Relaxed crystal structures

VAl10 (Fd-3m), relaxed in r2SCAN:
{"group": "Fd-3m", "origin": 2, "cell": {"a": 14.339}, "sites": [["V", "16c", 0, 0, 0], ["Al", "16d", 0.5, 0.5, 0.5], ["Al", "48f", 0.2649, 0.125, 0.125], ["Al", "96g", 0.0597, 0.0597, 0.8233]]}

Zr2VAl3 (R-3m), relaxed in r2SCAN-L:
{"group": "R-3m", "cell": {"a": 5.363, "c": 13.073}, "sites": [["Zr", "6c", 0, 0, 0.3725], ["V", "3a", 0, 0, 0], ["Al", "9d", 0.5, 0, 0.5]]}

MoAl5 (P6322), no spin, relaxed in r2SCAN:
{"group": "P6_322", "cell": {"a": 4.873, "c": 8.83}, "sites": [["Mo", "2c", "1/3", "2/3", 0.25], ["Al", "2b", 0, 0, 0.25], ["Al", "2d", "1/3", "2/3", 0.75], ["Al", "6g", 0.663, 0, 0]]}

VCuAl2 (P4/mmm), relaxed in r2SCAN:
{"group": "P4/mmm", "cell": {"a": 3.95, "c": 3.492}, "sites": [["V", "1a", 0, 0, 0], ["Cu", "1c", 0.5, 0.5, 0], ["Al", "2e", 0, 0.5, 0.5]]}

ScV2Al4 (I4/mmm), relaxed in r2SCAN:
{"group": "I4/mmm", "cell": {"a": 6.597, "c": 5.211}, "sites": [["Sc", "2a", 0, 0, 0], ["V", "4d", 0, 0.5, 0.25], ["Al", "8h", 0.3015, 0.3015, 0]]}

V2Al3 (C2/m), relaxed in r2SCAN:
{"group": "C2/m", "cell": {"a": 9.146, "b": 3.378, "c": 6.428, "beta": 133.79}, "sites": [["V", "4i", 0.3892, 0, 0.6115], ["Al", "2a", 0, 0, 0], ["Al", "4i", 0.1855, 0, 0.7798]]}

V2Al3 (P4/m), relaxed in r2SCAN:
{"group": "P4/m", "cell": {"a": 6.038, "c": 3.908}, "sites": [["V", "4j", 0.3831, 0.1991, 0], ["Al", "1a", 0, 0, 0], ["Al", "1d", 0.5, 0.5, 0.5], ["Al", "4k", 0.1017, 0.3113, 0.5]]}

VCuAl2 (P4/mmm), relaxed in r2SCAN:
{"group": "P4/mmm", "cell": {"a": 2.713, "c": 7.354}, "sites": [["V", "1a", 0, 0, 0], ["Cu", "1b", 0, 0, 0.5], ["Al", "2h", 0.5, 0.5, 0.2621]]}

Zr2VAl3 (P63/mmc), relaxed in r2SCAN:
{"group": "P6_3/mmc", "cell": {"a": 5.341, "c": 8.703}, "sites": [["Zr", "4f", "1/3", "2/3", 0.0564], ["V", "2a", 0, 0, 0], ["Al", "6h", 0.8313, 0.6626, 0.25]]}
